Relaxed surfaces of Ni3Al3Ga4 (Im-3m)

Miller indices refer to the conventional cell with roughly a = 8.3 Å. A slab's termination, or an adsorbate's site, needn't be the most stable one. Unless it was free, the lattice is the bulk crystal's, which may come from another functional.

A (111) slab (24 Al, 32 Ga and 24 Ni atoms), relaxed in RPBE:
80
Lattice="12.0051 0 0 6.0026 10.3968 0 0 0 23.6413" pbc="T T F"
Ga 0 0 7.194
Ni 2.09 1.207 7.744
Ni 9.915 1.207 7.744
Ni 6.003 7.984 7.744
Ga 12.005 4.916 7.752
Ga 10.26 7.939 7.752
Ga 13.751 7.939 7.752
Al 4.37 0.808 8.26
Al 7.635 0.808 8.26
Al 2.885 3.38 8.26
Al 9.12 3.38 8.26
Al 4.518 6.208 8.26
Al 7.488 6.208 8.26
Ga 12.005 2.374 8.46
Ga 8.059 9.21 8.46
Ga 15.952 9.21 8.46
Ni 9.887 5.708 8.633
Ni 14.123 5.708 8.633
Ni 12.005 9.377 8.633
Ga 6.003 3.466 9.231
Ga 12.005 6.931 9.526
Ni 6.003 1.036 10.085
Ni 3.898 4.681 10.085
Ni 8.107 4.681 10.085
Ga 1.935 1.117 10.182
Ga 10.07 1.117 10.182
Ga 6.003 8.163 10.182
Al 10.513 4.376 10.636
Al 13.498 4.376 10.636
Al 9.046 6.916 10.636
Al 14.964 6.916 10.636
Al 10.539 9.501 10.636
Al 13.472 9.501 10.636
Ga 4.084 2.358 11.011
Ga 7.921 2.358 11.011
Ni 12.005 2.466 11.03
Ga 6.003 5.681 11.011
Ni 8.138 9.164 11.03
Ni 15.872 9.164 11.03
Ga 0 0 11.622
Ga 12.005 6.931 12.019
Ga 6.003 1.25 12.631
Ni 12.005 4.465 12.611
Ga 4.084 4.573 12.631
Ga 7.921 4.573 12.631
Ni 9.869 8.164 12.611
Ni 14.141 8.164 12.611
Al 2.959 0.015 13.006
Al 9.046 0.015 13.006
Al 1.493 2.555 13.006
Al 10.513 2.555 13.006
Al 4.536 7.827 13.006
Al 7.469 7.827 13.006
Ga 10.07 5.814 13.459
Ga 13.94 5.814 13.459
Ga 12.005 9.165 13.459
Ni 3.898 2.251 13.557
Ni 8.107 2.251 13.557
Ni 6.003 5.896 13.557
Ga 0 0 14.115
Ga 6.003 3.466 14.411
Ni 2.118 1.223 15.008
Ni 9.887 1.223 15.008
Ni 6.003 7.951 15.008
Ga 12.005 4.557 15.181
Ga 9.949 8.118 15.181
Ga 14.061 8.118 15.181
Al 4.518 0.723 15.381
Al 7.488 0.723 15.381
Al 2.885 3.551 15.381
Al 9.12 3.551 15.381
Al 4.37 6.123 15.381
Al 7.635 6.123 15.381
Ga 12.005 2.016 15.889
Ni 9.915 5.725 15.898
Ni 14.095 5.725 15.898
Ni 12.005 9.344 15.898
Ga 7.748 9.389 15.889
Ga 16.262 9.389 15.889
Ga 12.005 6.931 16.447

A (111) slab with H added as an adsorbate (24 Al, 32 Ga, 1 H and 24 Ni atoms), relaxed in RPBE with the first 40 atoms held:
81
Lattice="12.0051 0 0 6.0026 10.3968 0 0 0 23.6413" pbc="T T F"
Ga 0 0 5.944
Ni 2.09 1.207 6.494
Ni 9.915 1.207 6.494
Ga 12.005 4.916 6.502
Ga 10.26 7.939 6.502
Ga 13.751 7.939 6.502
Ni 6.003 7.984 6.494
Al 4.37 0.808 7.01
Al 7.635 0.808 7.01
Al 2.885 3.38 7.01
Al 9.12 3.38 7.01
Al 4.518 6.208 7.01
Al 7.488 6.208 7.01
Ga 12.005 2.374 7.21
Ga 8.059 9.21 7.21
Ga 15.952 9.21 7.21
Ni 9.887 5.708 7.383
Ni 14.123 5.708 7.383
Ni 12.005 9.377 7.383
Ga 6.003 3.466 7.981
Ga 12.005 6.931 8.276
Ni 6.003 1.036 8.835
Ni 3.898 4.681 8.835
Ni 8.107 4.681 8.835
Ga 1.935 1.117 8.932
Ga 10.07 1.117 8.932
Ga 6.003 8.163 8.932
Al 10.513 4.376 9.386
Al 13.498 4.376 9.386
Al 9.046 6.916 9.386
Al 14.964 6.916 9.386
Al 10.539 9.501 9.386
Al 13.472 9.501 9.386
Ga 4.084 2.358 9.761
Ga 7.921 2.358 9.761
Ni 12.005 2.466 9.78
Ga 6.003 5.681 9.761
Ni 8.138 9.164 9.78
Ni 15.872 9.164 9.78
Ga 0 0 10.372
Ga 12.032 6.909 10.786
Ga 5.996 1.246 11.378
Ni 12.015 4.452 11.371
Ga 4.07 4.582 11.384
Ga 7.922 4.584 11.388
Ni 9.889 8.15 11.358
Ni 14.147 8.159 11.352
Al 2.995 0.003 11.745
Al 1.491 2.497 11.694
Al 10.503 2.541 11.736
Al 4.569 7.834 11.716
Al 7.493 7.791 11.745
Al 9.038 0.004 11.757
Ga 10.08 5.802 12.226
Ga 12.013 9.17 12.211
Ni 3.896 2.268 12.331
Ni 8.104 2.253 12.303
Ga 13.963 5.813 12.271
Ni 5.977 5.878 12.369
Ga 6.009 10.387 12.879
Ga 6.004 3.458 13.119
Ni 2.101 1.189 13.719
Ni 9.88 1.212 13.742
Ni 6.047 7.987 13.733
Ga 12.036 4.658 13.95
Ga 10.025 8.073 13.924
Ga 13.992 8.119 13.914
Al 4.498 0.723 14.15
Al 7.476 0.733 14.135
Al 2.642 3.511 14.072
Al 9.15 3.539 14.143
Al 7.653 6.137 14.158
Al 4.339 6.378 14.178
Ga 11.985 2.086 14.552
Ga 7.823 9.366 14.608
Ga 16.227 9.36 14.588
Ni 9.937 5.717 14.676
Ni 11.999 9.353 14.665
Ni 14.176 5.726 14.763
Ga 12.035 6.939 15.374
H 3.502 5.671 15.635

A (111) slab with H added as an adsorbate (24 Al, 32 Ga, 1 H and 24 Ni atoms), relaxed in RPBE with the first 40 atoms held:
81
Lattice="12.0051 0 0 6.0026 10.3968 0 0 0 23.6413" pbc="T T F"
Ga 0 0 5.944
Ni 2.09 1.207 6.494
Ni 9.915 1.207 6.494
Ga 12.005 4.916 6.502
Ga 10.26 7.939 6.502
Ga 13.751 7.939 6.502
Ni 6.003 7.984 6.494
Al 4.37 0.808 7.01
Al 7.635 0.808 7.01
Al 2.885 3.38 7.01
Al 9.12 3.38 7.01
Al 4.518 6.208 7.01
Al 7.488 6.208 7.01
Ga 12.005 2.374 7.21
Ga 8.059 9.21 7.21
Ga 15.952 9.21 7.21
Ni 9.887 5.708 7.383
Ni 14.123 5.708 7.383
Ni 12.005 9.377 7.383
Ga 6.003 3.466 7.981
Ga 12.005 6.931 8.276
Ni 6.003 1.036 8.835
Ni 3.898 4.681 8.835
Ni 8.107 4.681 8.835
Ga 1.935 1.117 8.932
Ga 10.07 1.117 8.932
Ga 6.003 8.163 8.932
Al 10.513 4.376 9.386
Al 13.498 4.376 9.386
Al 9.046 6.916 9.386
Al 14.964 6.916 9.386
Al 10.539 9.501 9.386
Al 13.472 9.501 9.386
Ga 4.084 2.358 9.761
Ga 7.921 2.358 9.761
Ni 12.005 2.466 9.78
Ga 6.003 5.681 9.761
Ni 8.138 9.164 9.78
Ni 15.872 9.164 9.78
Ga 0 0 10.372
Ga 11.987 6.921 10.784
Ni 12.009 4.467 11.34
Ni 9.873 8.167 11.34
Ga 6.014 1.262 11.376
Ga 4.1 4.577 11.376
Ga 7.944 4.586 11.374
Ni 14.14 8.164 11.383
Al 9.061 0.032 11.747
Al 4.559 7.831 11.747
Al 2.965 0.016 11.752
Al 1.496 2.56 11.752
Al 10.514 2.582 11.766
Al 7.493 7.814 11.766
Ga 13.956 5.807 12.185
Ga 12.007 9.183 12.185
Ni 3.911 2.258 12.299
Ni 8.113 2.261 12.331
Ga 10.066 5.812 12.281
Ni 6.014 5.896 12.331
Ga 0.014 0.008 12.868
Ga 6.016 3.473 13.138
Ni 2.135 1.232 13.754
Ni 9.904 1.231 13.76
Ni 6.019 7.962 13.76
Ga 12.017 4.578 13.862
Ga 9.973 8.118 13.862
Ga 14.053 8.113 13.97
Al 4.538 0.722 14.106
Al 7.519 0.682 14.14
Al 2.894 3.569 14.106
Al 4.35 6.17 14.14
Al 9.132 3.561 14.183
Al 7.649 6.128 14.183
Ga 12.022 2.045 14.625
Ni 14.067 5.73 14.643
Ni 11.996 9.318 14.643
Ga 7.782 9.389 14.625
Ga 16.278 9.398 14.65
Ni 9.914 5.724 14.759
Ga 11.949 6.899 15.253
H 10.603 6.122 16.205

A (111) slab with CO added as an adsorbate (24 Al, 1 C, 32 Ga, 24 Ni and 1 O atoms), relaxed in RPBE with the first 40 atoms held:
82
Lattice="12.0051 0 0 6.0026 10.3968 0 0 0 23.6413" pbc="T T F"
Ga 0 0 5.944
Ni 2.09 1.207 6.494
Ni 9.915 1.207 6.494
Ga 12.005 4.916 6.502
Ga 10.26 7.939 6.502
Ga 13.751 7.939 6.502
Ni 6.003 7.984 6.494
Al 4.37 0.808 7.01
Al 7.635 0.808 7.01
Al 2.885 3.38 7.01
Al 9.12 3.38 7.01
Al 4.518 6.208 7.01
Al 7.488 6.208 7.01
Ga 12.005 2.374 7.21
Ga 8.059 9.21 7.21
Ga 15.952 9.21 7.21
Ni 9.887 5.708 7.383
Ni 14.123 5.708 7.383
Ni 12.005 9.377 7.383
Ga 6.003 3.466 7.981
Ga 12.005 6.931 8.276
Ni 6.003 1.036 8.835
Ni 3.898 4.681 8.835
Ni 8.107 4.681 8.835
Ga 1.935 1.117 8.932
Ga 10.07 1.117 8.932
Ga 6.003 8.163 8.932
Al 10.513 4.376 9.386
Al 13.498 4.376 9.386
Al 9.046 6.916 9.386
Al 14.964 6.916 9.386
Al 10.539 9.501 9.386
Al 13.472 9.501 9.386
Ga 4.084 2.358 9.761
Ga 7.921 2.358 9.761
Ni 12.005 2.466 9.78
Ga 6.003 5.681 9.761
Ni 8.138 9.164 9.78
Ni 15.872 9.164 9.78
Ga 0 0 10.372
Ga 11.964 6.907 10.789
Ga 6.012 1.256 11.377
Ni 11.993 4.462 11.366
Ga 4.093 4.578 11.377
Ga 7.968 4.6 11.373
Ni 9.86 8.155 11.366
Ni 14.129 8.158 11.361
Al 10.515 2.543 11.738
Al 7.458 7.835 11.738
Al 2.959 0.014 11.752
Al 9.042 0.016 11.752
Al 1.492 2.554 11.752
Al 4.533 7.822 11.752
Ga 13.939 5.806 12.183
Ga 11.998 9.168 12.183
Ni 3.905 2.255 12.299
Ni 8.113 2.261 12.32
Ni 6.014 5.896 12.32
Ga 10.068 5.813 12.354
Ga 0.005 0.003 12.855
Ga 6.021 3.476 13.127
Ni 2.136 1.232 13.753
Ni 9.903 1.216 13.753
Ni 6.001 7.969 13.753
Ga 12.023 4.523 13.929
Ga 14.111 8.146 13.926
Ga 9.929 8.152 13.929
Al 4.533 0.732 14.123
Al 7.516 0.717 14.14
Al 9.213 3.545 14.112
Al 2.898 3.557 14.124
Al 4.378 6.147 14.139
Al 7.676 6.21 14.114
Ga 12.022 1.999 14.639
Ni 14.097 5.732 14.615
Ni 12.015 9.342 14.615
Ga 7.741 9.409 14.639
Ga 16.307 9.417 14.688
Ni 9.873 5.701 14.915
Ga 12.007 6.932 15.066
C 9.682 5.586 16.682
O 9.511 5.484 17.827
